Relaxed structures from a DFT study of an N dangling bond (backed by two Al and one Ga) near the interface of SiO2 on the polar faces of Al0.25Ga0.75N

They can include metastable forms and reference structures, such as a clean host or a free molecule. Learned potentials proposed many of the starting structures, and made any amorphous part.

A reaction's end (Al20Ga59H7N75O73Si33, net moment 1 μB), relaxed in r2SCAN:
267
Lattice="11.4786 0 0 -0.4415 11.4701 0 0.8757 -0.6175 24.9292" pbc="T T T"
N 8.489 7.169 0.48
N 2.324 8.808 0.464
N 4.617 11.048 0.593
N 9.408 4.153 0.678
N 6.243 4.877 0.75
N 3.308 5.696 0.728
N 0.172 6.433 0.69
N 5.42 7.912 0.696
N 1.036 3.378 0.849
N 1.881 0.404 0.865
N 10.376 1.139 0.933
N 7.226 1.894 0.871
N 4.132 2.678 0.946
N 7.768 10.314 0.851
N 10.762 9.548 1.067
Ga 10.286 7.685 1.216
Ga 4.106 9.284 1.236
Ga 3.742 0.834 1.312
Ga 11.159 4.687 1.341
Ga 8.031 5.398 1.251
Ga 1.933 7.013 1.276
Ga 7.218 8.502 1.313
Al 1.081 10.055 1.262
Ga 6.781 0.077 1.357
Ga 9.013 2.393 1.409
Ga 2.789 3.956 1.429
Al 5.026 6.157 1.387
Al 9.467 10.867 1.429
Al 0.598 1.643 1.463
Ga 5.907 3.156 1.504
N 8.037 5.443 3.241
N 10.277 7.701 3.216
N 4.115 9.218 3.233
N 1.12 9.979 3.202
N 6.773 0.084 3.307
N 3.729 0.848 3.287
N 0.631 1.637 3.325
N 11.175 4.682 3.285
N 5.012 6.21 3.286
N 1.979 7.003 3.261
N 7.163 8.476 3.262
N 9.436 10.8 3.313
N 8.976 2.404 3.352
N 5.911 3.199 3.416
N 2.812 3.988 3.363
Ga 10.786 9.498 3.84
Ga 1.954 0.322 3.882
Ga 10.327 1.123 3.934
Ga 9.395 4.207 3.927
Al 6.324 4.968 3.925
Al 3.268 5.739 3.913
Ga 0.17 6.473 3.879
Ga 8.517 7.215 3.897
Al 5.43 7.98 3.875
Al 2.389 8.751 3.887
Ga 7.66 10.269 3.92
Ga 4.574 11.016 3.925
Ga 7.213 1.868 3.972
Ga 4.125 2.645 3.95
Ga 1.036 3.428 3.95
N 1.942 0.337 5.827
N 6.331 4.97 5.821
N 3.237 5.752 5.816
N 5.419 8.023 5.786
N 2.41 8.734 5.814
N 10.78 9.51 5.8
N 10.323 1.111 5.868
N 7.195 1.835 5.907
N 4.118 2.645 5.89
N 0.998 3.441 5.881
N 9.447 4.213 5.875
N 0.192 6.447 5.853
N 8.527 7.243 5.851
N 7.626 10.306 5.878
N 4.602 11.005 5.891
Al 1.932 6.98 6.426
Ga 9.438 10.776 6.446
Al 6.769 0.084 6.489
Ga 3.703 0.837 6.484
Ga 0.621 1.619 6.476
Ga 8.985 2.396 6.46
Ga 5.902 3.183 6.493
Ga 2.785 3.956 6.46
Al 11.188 4.695 6.457
Ga 8.085 5.461 6.521
Ga 5.016 6.243 6.508
Ga 10.31 7.744 6.456
Ga 7.181 8.504 6.502
Al 4.145 9.252 6.457
Ga 1.058 10.027 6.454
N 11.189 4.667 8.342
N 1.935 6.96 8.327
N 6.766 0.106 8.386
N 3.677 0.884 8.439
N 0.655 1.576 8.42
N 8.982 2.384 8.38
N 5.87 3.226 8.447
N 2.815 3.918 8.395
N 10.284 7.772 8.407
N 4.183 9.231 8.373
N 1.073 10.093 8.423
N 9.445 10.766 8.386
N 8.041 5.444 8.474
N 5.065 6.245 8.504
N 7.139 8.48 8.467
Al 4.121 2.675 8.946
Ga 0.124 6.464 8.945
Ga 2.385 8.759 8.925
Ga 10.315 1.101 8.977
Ga 7.213 1.908 9.029
Ga 1.037 3.39 9.041
Ga 9.422 4.164 9.023
Ga 3.278 5.684 9.037
Ga 7.665 10.281 9.006
Ga 4.566 11.042 9.033
Al 1.962 0.367 9.053
Al 6.325 4.95 9.138
Ga 8.522 7.241 9.107
Ga 10.785 9.537 9.079
Al 5.427 8.008 9.156
N 4.089 2.728 10.782
N 10.305 1.119 10.883
N 9.438 4.103 10.934
N 0.158 6.49 10.869
N 2.366 8.687 10.863
N 7.699 10.291 10.926
N 1.995 0.39 11.004
N 7.258 1.916 10.981
N 0.997 3.308 10.987
N 3.206 5.721 11.023
N 8.542 7.245 11.05
N 4.537 11.025 11.024
N 6.32 4.932 11.099
N 10.834 9.58 11.08
Al 1.879 6.953 11.196
N 5.348 8.08 11.15
Ga 6.799 0.113 11.527
Ga 3.807 1.003 11.515
Ga 11.203 4.673 11.522
Ga 9.439 10.832 11.54
Al 0.554 1.539 11.567
Al 9.025 2.369 11.562
Ga 5.822 3.082 11.583
Ga 1.184 10.054 11.588
Ga 2.752 3.891 11.66
Ga 8.166 5.408 11.662
Ga 10.337 7.742 11.746
Ga 7.224 8.54 11.693
Al 3.948 9.338 11.662
Ga 4.978 6.215 11.8
O 5.063 1.976 13.036
O 2.662 9.774 13.111
O 11.716 0.952 13.186
H 2.8 3.781 13.179
O 6.951 -0.061 13.299
O 9.312 2.13 13.255
O 11.399 5.139 13.261
H 10.546 7.859 13.259
O 8.701 5.258 13.376
O 7.527 8.915 13.464
O 4.983 6.032 13.627
O 9.092 11.035 13.753
Si 10.299 1.08 13.967
Si 7.505 10.41 14.05
Si 10.092 5.24 14.185
Si 5.203 2.281 14.643
O 3.262 7.705 14.583
Si 3.003 9.29 14.678
O 6.385 3.421 14.75
Si 4.127 6.37 14.95
O 4.401 10.046 14.896
O 3.737 2.734 15.159
O 10.155 4.005 15.22
O 2.985 5.244 15.245
O 10.105 6.558 15.165
O 10.627 1.461 15.502
O 5.613 1.025 15.562
O 6.92 10.479 15.571
O 1.153 3.239 15.681
Si 2.683 3.761 15.828
O 1.909 9.552 15.839
O 7.748 5.609 15.872
Si 5.372 10.923 15.851
Si 11.066 2.959 16.012
Si 7.116 4.094 16.044
O 5.026 6.618 16.317
Si 8.95 6.681 16.271
O 8.651 8.282 16.508
O 8.124 3.03 16.729
O 10.941 9.663 16.651
O 5.905 4.297 17.11
Si 0.985 9.399 17.181
Si 9.488 9.404 17.346
O 4.862 10.579 17.337
O 2.95 3.804 17.401
O 10.615 3.076 17.577
Si 5.572 5.792 17.639
O 8.633 10.761 17.618
O 9.461 6.184 17.727
O 1.088 7.939 17.927
Si 9.055 2.984 18.067
O 1.448 10.538 18.26
O 6.905 6.304 18.457
O 4.378 5.663 18.71
Si 3.128 4.628 18.757
O 9.883 8.923 18.848
Si 5.367 -0.443 18.89
Si 8.475 0.051 18.944
O 8.867 1.605 18.865
Si 8.409 5.797 18.9
O 1.828 5.556 19.014
O 6.901 -0.071 19.136
O 4.492 0.911 19.113
O 8.557 4.184 19.055
Si 1.377 7.082 19.303
Si 1.69 -0.354 19.779
O 3.415 3.451 19.817
O 4.442 9.744 19.775
O 2.096 1.202 19.955
Si 3.585 1.868 20.079
O 2.584 7.845 20.06
Si 9.951 9.852 20.187
O 11.196 10.873 20.2
O 8.868 6.53 20.256
O 11.552 6.902 20.27
O 8.658 10.801 20.258
Si 3.277 9.142 20.734
O 2.161 10.311 20.845
Si 10.152 7.133 21.04
O 10.023 8.726 21.326
O 4.324 1.885 21.513
O 5.821 -0.258 22.052
O 3.694 8.733 22.254
O 10.046 6.431 22.526
Si 5.242 1.133 22.584
O 1.789 7.155 23.143
O 5.393 4.208 23.207
O 6.134 8.623 23.181
O 11.478 4.279 23.262
O 6.416 1.919 23.389
O 10.218 1.911 23.369
O 8.78 4.079 23.375
O 2.79 4.559 23.385
O 7.387 6.243 23.404
O 1.559 0.811 23.467
O 4.655 6.597 23.547
Ga 5.998 10.366 23.519
O 8.18 -0.562 23.578
Si 2.783 8.326 23.556
O 8.704 8.332 23.562
O 4.138 0.568 23.714
Ga 7.03 3.692 23.731
Ga 1.256 5.494 23.679
Si 8.94 6.747 23.668
H 11.475 7.929 23.698
O 1.993 9.771 23.743
O 10.308 10.365 23.664
Si 10.215 3.455 23.788
Si 6.138 7.218 23.849
Ga 11.294 0.594 23.886
Si 4.223 5.04 23.854
H 11.164 8.586 23.855
Si 2.716 -0.121 24.029
Si 8.837 9.855 24.013
H 8.062 1.242 24.775
H 1.957 2.756 24.753
H 5.113 2.1 24.862

A reaction's end (Al20Ga59H7N75O73Si33, net moment 1 μB), relaxed in r2SCAN:
267
Lattice="11.4786 0 0 -0.4415 11.4701 0 0.8757 -0.6175 24.9292" pbc="T T T"
N 8.499 7.172 0.486
N 2.319 8.828 0.462
N 4.626 11.057 0.595
N 9.412 4.153 0.687
N 3.306 5.706 0.732
N 0.171 6.442 0.709
N 5.425 7.923 0.698
N 6.247 4.886 0.753
N 7.791 10.32 0.846
N 1.885 0.405 0.866
N 10.38 1.128 0.93
N 7.232 1.9 0.871
N 1.04 3.386 0.852
N 10.765 9.564 0.872
N 4.139 2.687 0.955
Ga 10.298 7.708 1.236
Ga 4.106 9.295 1.234
Ga 3.748 0.841 1.316
Ga 11.162 4.694 1.347
Ga 8.037 5.402 1.256
Ga 1.933 7.025 1.279
Ga 7.227 8.51 1.31
Al 1.065 10.057 1.288
Ga 6.797 0.08 1.353
Ga 9.021 2.388 1.409
Ga 2.793 3.965 1.434
Al 5.029 6.166 1.388
Al 9.491 10.852 1.444
Al 0.601 1.647 1.46
Ga 5.916 3.163 1.506
N 8.043 5.448 3.246
N 10.282 7.717 3.218
N 4.117 9.224 3.233
N 1.113 9.981 3.207
N 6.782 0.086 3.305
N 3.733 0.852 3.29
N 0.635 1.641 3.324
N 11.179 4.688 3.29
N 5.016 6.216 3.287
N 1.982 7.011 3.264
N 7.168 8.482 3.261
N 9.451 10.795 3.317
N 8.983 2.404 3.353
N 5.917 3.203 3.418
N 2.816 3.994 3.367
Ga 1.957 0.326 3.884
Ga 10.333 1.123 3.936
Ga 9.399 4.209 3.929
Al 6.328 4.974 3.927
Al 3.271 5.746 3.915
Ga 0.172 6.48 3.881
Ga 8.523 7.221 3.898
Al 5.434 7.986 3.873
Al 2.391 8.759 3.891
Ga 10.791 9.5 3.865
Ga 7.669 10.273 3.921
Ga 4.582 11.021 3.924
Ga 7.218 1.871 3.972
Ga 4.13 2.651 3.951
Ga 1.039 3.432 3.952
N 1.946 0.341 5.829
N 6.334 4.974 5.822
N 3.241 5.757 5.817
N 5.423 8.028 5.786
N 2.413 8.739 5.817
N 10.784 9.513 5.815
N 10.327 1.113 5.87
N 7.2 1.839 5.908
N 4.122 2.65 5.891
N 1.002 3.445 5.883
N 9.45 4.215 5.877
N 0.194 6.452 5.855
N 8.532 7.247 5.852
N 7.631 10.31 5.879
N 4.607 11.009 5.891
Al 1.935 6.984 6.427
Al 6.773 0.088 6.489
Ga 3.707 0.841 6.484
Ga 0.625 1.623 6.479
Ga 8.989 2.399 6.461
Ga 5.906 3.187 6.493
Ga 2.788 3.96 6.46
Al 11.191 4.698 6.458
Ga 8.089 5.465 6.522
Ga 5.019 6.248 6.508
Ga 10.313 7.745 6.463
Ga 7.185 8.507 6.502
Al 4.15 9.256 6.458
Ga 1.065 10.032 6.461
Ga 9.44 10.781 6.453
N 11.192 4.67 8.343
N 1.937 6.964 8.329
N 6.769 0.109 8.387
N 3.68 0.887 8.439
N 0.659 1.578 8.422
N 8.985 2.386 8.381
N 5.873 3.229 8.447
N 2.818 3.921 8.396
N 10.287 7.774 8.412
N 4.186 9.234 8.373
N 1.077 10.097 8.428
N 9.448 10.769 8.391
N 8.044 5.446 8.475
N 5.068 6.248 8.504
N 7.142 8.483 8.468
Al 4.124 2.678 8.945
Ga 0.127 6.466 8.948
Ga 2.389 8.761 8.926
Ga 10.318 1.104 8.979
Ga 7.216 1.911 9.029
Ga 1.04 3.393 9.042
Ga 9.425 4.167 9.023
Ga 3.281 5.687 9.037
Ga 7.668 10.284 9.008
Ga 4.569 11.045 9.034
Al 1.966 0.371 9.057
Al 6.328 4.952 9.137
Ga 8.525 7.243 9.109
Ga 10.789 9.54 9.082
Al 5.431 8.01 9.156
N 4.092 2.731 10.781
N 10.307 1.121 10.885
N 9.44 4.104 10.934
N 0.161 6.491 10.872
N 2.369 8.689 10.863
N 7.701 10.292 10.927
N 1.999 0.393 11.007
N 7.26 1.918 10.981
N 0.999 3.31 10.988
N 3.209 5.723 11.023
N 4.539 11.026 11.024
N 6.322 4.934 11.099
N 8.544 7.246 11.051
N 10.837 9.581 11.083
Al 1.882 6.956 11.197
N 5.35 8.082 11.15
Ga 6.801 0.115 11.527
Ga 3.811 1.006 11.52
Ga 11.205 4.674 11.523
Ga 9.442 10.833 11.541
Al 0.557 1.541 11.57
Al 9.027 2.371 11.563
Ga 5.824 3.084 11.58
Ga 1.188 10.056 11.591
Ga 2.755 3.893 11.658
Ga 8.167 5.409 11.661
Ga 10.34 7.743 11.748
Ga 7.226 8.541 11.693
Al 3.951 9.34 11.661
Ga 4.98 6.217 11.801
O 5.059 1.967 13.03
O 2.659 9.772 13.11
O 11.716 0.953 13.188
H 2.804 3.783 13.177
O 6.95 -0.06 13.299
O 9.31 2.129 13.256
O 11.396 5.138 13.264
H 10.546 7.859 13.262
O 8.697 5.254 13.377
O 7.527 8.913 13.464
O 4.981 6.034 13.628
O 9.091 11.033 13.752
Si 10.297 1.079 13.967
Si 7.504 10.409 14.049
Si 10.087 5.237 14.186
Si 5.196 2.272 14.639
O 3.252 7.7 14.585
O 6.375 3.415 14.746
Si 2.997 9.286 14.676
O 4.398 10.037 14.893
Si 4.12 6.365 14.95
O 3.727 2.723 15.148
O 10.15 4.002 15.22
O 2.981 5.236 15.24
O 10.098 6.554 15.167
O 10.622 1.457 15.503
O 5.604 1.018 15.56
O 6.916 10.475 15.569
O 1.146 3.236 15.68
Si 2.678 3.753 15.82
O 1.901 9.552 15.834
Si 5.367 10.915 15.848
O 7.739 5.603 15.869
Si 11.06 2.955 16.012
Si 7.107 4.088 16.04
O 5.015 6.611 16.321
Si 8.939 6.676 16.27
O 8.639 8.276 16.504
O 10.929 9.66 16.64
O 8.117 3.023 16.72
O 5.898 4.289 17.108
Si 0.972 9.395 17.172
Si 9.477 9.4 17.337
O 4.858 10.567 17.333
O 2.954 3.788 17.392
O 10.607 3.072 17.576
Si 5.561 5.781 17.641
O 8.621 10.756 17.611
O 9.448 6.18 17.728
O 1.072 7.932 17.913
Si 9.046 2.977 18.061
O 1.433 10.532 18.254
O 6.893 6.295 18.461
Si 3.114 4.613 18.75
O 4.367 5.646 18.712
O 9.875 8.919 18.837
Si 5.358 -0.455 18.887
Si 8.464 0.045 18.937
O 8.858 1.598 18.858
Si 8.398 5.786 18.899
O 8.543 4.174 19.049
O 1.81 5.541 18.989
O 6.89 -0.074 19.136
O 4.477 0.895 19.105
Si 1.366 7.069 19.284
Si 1.683 -0.373 19.779
O 3.389 3.437 19.811
O 4.441 9.729 19.771
O 2.093 1.18 19.973
O 2.585 7.82 20.033
Si 3.579 1.856 20.077
Si 9.939 9.845 20.179
O 11.19 10.858 20.203
O 8.864 6.506 20.26
O 11.546 6.898 20.262
O 8.65 10.797 20.25
Si 3.274 9.113 20.719
O 2.154 10.277 20.831
Si 10.146 7.12 21.035
O 9.993 8.712 21.311
O 4.344 1.889 21.497
O 5.801 -0.261 22.073
O 3.69 8.677 22.232
O 10.056 6.431 22.529
Si 5.254 1.151 22.587
O 5.374 4.197 23.228
O 1.687 7.241 23.204
O 6.147 8.631 23.178
O 11.482 4.288 23.278
H 11.356 8.337 23.309
O 6.446 1.931 23.371
O 10.218 1.919 23.376
O 8.786 4.096 23.387
O 2.773 4.634 23.371
O 7.392 6.248 23.406
O 1.562 0.845 23.485
Ga 6.011 10.372 23.528
O 8.194 -0.563 23.579
O 4.667 6.606 23.553
O 8.726 8.328 23.572
Si 2.773 8.356 23.553
O 10.321 10.368 23.601
O 4.142 0.636 23.731
Ga 7.03 3.706 23.733
Ga 1.227 5.54 23.692
Si 8.95 6.741 23.675
O 2.042 9.827 23.683
Si 10.219 3.462 23.798
Ga 11.294 0.594 23.88
Si 4.216 5.058 23.86
Si 6.146 7.228 23.852
Si 2.732 -0.081 24.033
Si 8.861 9.858 24.002
H 8.069 1.252 24.774
H 1.953 2.763 24.756
H 11.58 9.001 24.769
H 5.108 2.11 24.87

A reaction's end (Al20Ga59H7N75O73Si33, net moment 1 μB), relaxed in r2SCAN:
267
Lattice="11.4786 0 0 -0.4415 11.4701 0 0.8757 -0.6175 24.9292" pbc="T T T"
N 8.499 7.171 0.486
N 2.318 8.828 0.462
N 4.626 11.055 0.595
N 9.412 4.152 0.686
N 3.306 5.705 0.732
N 0.171 6.441 0.709
N 5.425 7.922 0.698
N 6.247 4.885 0.753
N 7.791 10.319 0.846
N 1.885 0.404 0.866
N 10.38 1.127 0.93
N 7.232 1.899 0.871
N 1.04 3.385 0.852
N 10.765 9.563 0.874
N 4.139 2.686 0.955
Ga 10.297 7.707 1.237
Ga 4.105 9.294 1.234
Ga 3.748 0.839 1.316
Ga 11.162 4.693 1.347
Ga 8.037 5.401 1.256
Ga 1.933 7.024 1.279
Ga 7.227 8.509 1.31
Al 1.065 10.056 1.289
Ga 6.797 0.079 1.353
Ga 9.021 2.387 1.409
Ga 2.792 3.963 1.434
Al 5.028 6.165 1.388
Al 9.491 10.851 1.445
Al 0.601 1.646 1.46
Ga 5.915 3.162 1.506
N 8.043 5.447 3.246
N 10.282 7.715 3.218
N 4.117 9.223 3.233
N 1.114 9.98 3.208
N 6.782 0.085 3.305
N 3.733 0.851 3.29
N 0.634 1.64 3.324
N 11.179 4.687 3.29
N 5.015 6.215 3.287
N 1.982 7.01 3.264
N 7.168 8.482 3.261
N 9.451 10.794 3.317
N 8.983 2.403 3.353
N 5.917 3.202 3.418
N 2.815 3.993 3.367
Ga 1.957 0.325 3.884
Ga 10.333 1.122 3.936
Ga 9.399 4.208 3.929
Al 6.328 4.973 3.927
Al 3.271 5.745 3.915
Ga 0.172 6.479 3.881
Ga 8.523 7.22 3.898
Al 5.434 7.985 3.874
Al 2.391 8.758 3.891
Ga 10.791 9.499 3.865
Ga 7.668 10.271 3.922
Ga 4.582 11.02 3.924
Ga 7.218 1.87 3.972
Ga 4.129 2.65 3.951
Ga 1.038 3.431 3.952
N 1.946 0.34 5.83
N 6.334 4.973 5.823
N 3.24 5.756 5.818
N 5.423 8.027 5.786
N 2.413 8.738 5.818
N 10.784 9.512 5.815
N 10.327 1.112 5.871
N 7.2 1.838 5.908
N 4.122 2.649 5.891
N 1.002 3.443 5.883
N 9.45 4.214 5.877
N 0.194 6.451 5.856
N 8.532 7.246 5.853
N 7.631 10.309 5.88
N 4.607 11.008 5.891
Al 1.935 6.983 6.428
Al 6.773 0.087 6.49
Ga 3.707 0.84 6.485
Ga 0.625 1.622 6.479
Ga 8.989 2.398 6.462
Ga 5.906 3.186 6.493
Ga 2.788 3.959 6.461
Al 11.191 4.697 6.459
Ga 8.088 5.464 6.522
Ga 5.019 6.247 6.508
Ga 10.312 7.744 6.464
Ga 7.184 8.506 6.503
Al 4.15 9.255 6.458
Ga 1.065 10.031 6.462
Ga 9.44 10.78 6.453
N 11.192 4.669 8.344
N 1.937 6.963 8.329
N 6.769 0.108 8.387
N 3.68 0.886 8.44
N 0.659 1.577 8.423
N 8.985 2.385 8.382
N 5.873 3.228 8.448
N 2.818 3.92 8.396
N 10.287 7.773 8.413
N 4.186 9.233 8.374
N 1.077 10.096 8.429
N 9.448 10.768 8.392
N 8.044 5.445 8.476
N 5.068 6.247 8.505
N 7.142 8.482 8.469
Al 4.124 2.677 8.946
Ga 0.127 6.465 8.948
Ga 2.388 8.76 8.927
Ga 10.318 1.103 8.98
Ga 7.216 1.91 9.03
Ga 1.04 3.392 9.043
Ga 9.425 4.166 9.024
Ga 3.281 5.686 9.037
Ga 7.668 10.283 9.009
Ga 4.569 11.044 9.034
Al 1.966 0.37 9.057
Al 6.328 4.951 9.138
Ga 8.525 7.242 9.11
Ga 10.789 9.539 9.083
Al 5.43 8.009 9.157
N 4.092 2.73 10.782
N 10.308 1.12 10.885
N 9.44 4.104 10.935
N 0.161 6.49 10.873
N 2.369 8.688 10.864
N 7.702 10.291 10.928
N 1.999 0.392 11.008
N 7.26 1.917 10.982
N 0.999 3.309 10.989
N 3.209 5.722 11.024
N 4.539 11.025 11.024
N 6.322 4.933 11.1
N 8.544 7.245 11.052
N 10.837 9.58 11.084
Al 1.882 6.955 11.198
N 5.35 8.081 11.151
Ga 6.801 0.114 11.528
Ga 3.811 1.005 11.521
Ga 11.205 4.673 11.524
Ga 9.442 10.832 11.542
Al 0.557 1.54 11.57
Al 9.027 2.37 11.564
Ga 5.824 3.083 11.581
Ga 1.188 10.055 11.591
Ga 2.755 3.892 11.659
Ga 8.167 5.408 11.662
Ga 10.339 7.742 11.749
Ga 7.226 8.54 11.694
Al 3.951 9.339 11.662
Ga 4.98 6.215 11.802
O 5.059 1.966 13.031
O 2.66 9.772 13.111
O 11.717 0.953 13.189
H 2.804 3.783 13.178
O 6.951 -0.061 13.3
O 9.311 2.128 13.257
O 11.397 5.138 13.264
H 10.547 7.858 13.263
O 8.698 5.254 13.377
O 7.527 8.913 13.465
O 4.982 6.03 13.628
O 9.092 11.032 13.753
Si 10.298 1.078 13.968
Si 7.505 10.408 14.05
Si 10.088 5.236 14.186
Si 5.197 2.271 14.64
O 3.254 7.699 14.582
O 6.376 3.414 14.746
Si 2.999 9.284 14.675
Si 4.122 6.364 14.95
O 4.401 10.035 14.893
O 3.728 2.723 15.15
O 10.15 4.001 15.22
O 2.982 5.236 15.242
O 10.099 6.553 15.168
O 10.623 1.456 15.504
O 5.605 1.017 15.56
O 6.917 10.475 15.57
O 1.147 3.235 15.679
Si 2.679 3.752 15.821
O 1.903 9.549 15.834
Si 5.368 10.915 15.848
O 7.74 5.603 15.87
Si 11.061 2.954 16.012
Si 7.109 4.088 16.04
O 5.017 6.611 16.32
Si 8.941 6.676 16.27
O 8.64 8.276 16.503
O 10.932 9.659 16.639
O 8.118 3.023 16.721
O 5.899 4.289 17.108
Si 0.974 9.393 17.172
Si 9.479 9.4 17.337
O 4.859 10.566 17.334
O 2.952 3.788 17.393
O 10.608 3.072 17.576
Si 5.562 5.781 17.64
O 8.624 10.756 17.61
O 9.448 6.18 17.728
O 1.073 7.93 17.913
Si 9.047 2.977 18.061
O 1.436 10.53 18.254
O 6.893 6.295 18.461
Si 3.115 4.613 18.75
O 4.367 5.648 18.71
O 9.877 8.918 18.837
Si 5.361 -0.457 18.887
Si 8.467 0.044 18.937
O 8.858 1.598 18.858
Si 8.398 5.786 18.899
O 8.545 4.174 19.049
O 1.811 5.54 18.993
O 6.893 -0.078 19.135
O 4.481 0.894 19.107
Si 1.366 7.068 19.284
Si 1.686 -0.373 19.778
O 3.395 3.436 19.811
O 4.443 9.726 19.772
O 2.095 1.181 19.969
O 2.584 7.821 20.033
Si 3.581 1.856 20.076
Si 9.942 9.844 20.178
O 11.193 10.856 20.203
O 8.863 6.507 20.26
O 11.546 6.897 20.262
O 8.653 10.798 20.25
Si 3.275 9.113 20.719
O 2.158 10.28 20.831
Si 10.147 7.12 21.035
O 9.995 8.712 21.311
O 4.342 1.888 21.499
O 5.802 -0.261 22.073
O 3.69 8.676 22.232
O 10.056 6.43 22.529
Si 5.253 1.15 22.587
O 5.374 4.196 23.228
O 1.686 7.24 23.203
O 6.146 8.63 23.178
O 11.482 4.288 23.278
H 11.35 8.342 23.325
O 6.445 1.93 23.371
O 10.218 1.919 23.376
O 8.786 4.095 23.386
O 2.774 4.633 23.37
O 7.392 6.247 23.406
O 1.562 0.844 23.485
Ga 6.011 10.371 23.527
O 8.194 -0.564 23.578
O 4.667 6.605 23.553
O 8.726 8.327 23.572
Si 2.772 8.355 23.553
O 10.32 10.367 23.6
O 4.143 0.632 23.731
Ga 7.03 3.705 23.733
Ga 1.227 5.538 23.692
Si 8.95 6.74 23.675
O 2.04 9.826 23.683
Si 10.219 3.461 23.797
Ga 11.294 0.593 23.88
Si 4.217 5.057 23.859
Si 6.146 7.227 23.852
Si 2.732 -0.083 24.032
Si 8.86 9.857 24.001
H 8.069 1.251 24.774
H 1.953 2.761 24.756
H 11.58 8.998 24.77
H 5.108 2.108 24.87
